Relaxed structures from a DFT study of a 5-layer stack of MoS2 in AbA BcB CaC AbA BaB stacking; sites lettered from the bottom, anions in capitals

They can include metastable forms, forms that only their symmetry keeps from distorting, and reference structures, such as a clean host or a free molecule. Many lattices were held, and may come from another functional.

A free-standing sheet (5 Mo and 10 S atoms), relaxed in r2SCAN+rVV10:
15
Lattice="2.7463 -1.5856 0 2.7463 1.5856 0 0 0 43" pbc="T T F"
S 0 0 7.513
Mo 1.831 0 9.071
S 0 0 10.63
S 1.831 0 13.73
Mo 3.662 0 15.288
S 1.831 0 16.847
S 3.662 0 19.938
Mo 0 0 21.496
S 3.662 0 23.055
S 0 0 26.146
Mo 1.831 0 27.704
S 0 0 29.263
S 1.831 0 32.381
Mo 0 0 33.941
S 1.831 0 35.499

A free-standing sheet (5 Mo and 10 S atoms), relaxed in rev-vdW-DF2:
15
Lattice="2.7394 -1.5816 0 2.7394 1.5816 0 0 0 43" pbc="T T F"
S 0 0 7.602
Mo 1.826 0 9.173
S 0 0 10.746
S 1.826 0 13.763
Mo 3.653 0 15.334
S 1.826 0 16.907
S 3.653 0 19.923
Mo 0 0 21.494
S 3.653 0 23.067
S 0 0 26.083
Mo 1.826 0 27.655
S 0 0 29.228
S 1.826 0 32.269
Mo 0 0 33.842
S 1.826 0 35.413

A free-standing sheet (5 Mo and 10 S atoms), relaxed in optB86b-vdW:
15
Lattice="2.7376 -1.5805 0 2.7376 1.5805 0 0 0 43" pbc="T T F"
S 0 0 7.566
Mo 1.825 0 9.137
S 0 0 10.71
S 1.825 0 13.744
Mo 3.65 0 15.316
S 1.825 0 16.889
S 3.65 0 19.922
Mo 0 0 21.494
S 3.65 0 23.067
S 0 0 26.101
Mo 1.825 0 27.673
S 0 0 29.246
S 1.825 0 32.306
Mo 0 0 33.879
S 1.825 0 35.45

A free-standing sheet (1 Mo and 2 S atoms), relaxed in optB86b-vdW:
3
Lattice="2.7376 -1.5805 0 2.7376 1.5805 0 0 0 43" pbc="T T F"
S 0 0 19.929
Mo 1.825 0 21.5
S 0 0 23.071

A free-standing sheet (5 Mo and 10 S atoms), relaxed in LDA:
15
Lattice="2.7023 -1.5602 0 2.7023 1.5602 0 0 0 43" pbc="T T F"
S 0 0 7.915
Mo 1.802 0 9.471
S 0 0 11.03
S 1.802 0 13.923
Mo 3.603 0 15.48
S 1.802 0 17.039
S 3.603 0 19.935
Mo 0 0 21.492
S 3.603 0 23.052
S 0 0 25.948
Mo 1.802 0 27.505
S 0 0 29.065
S 1.802 0 31.99
Mo 0 0 33.549
S 1.802 0 35.105

A free-standing sheet (1 Mo and 2 S atoms), relaxed in LDA:
3
Lattice="2.7023 -1.5602 0 2.7023 1.5602 0 0 0 43" pbc="T T F"
S 0 0 19.943
Mo 1.802 0 21.5
S 0 0 23.057
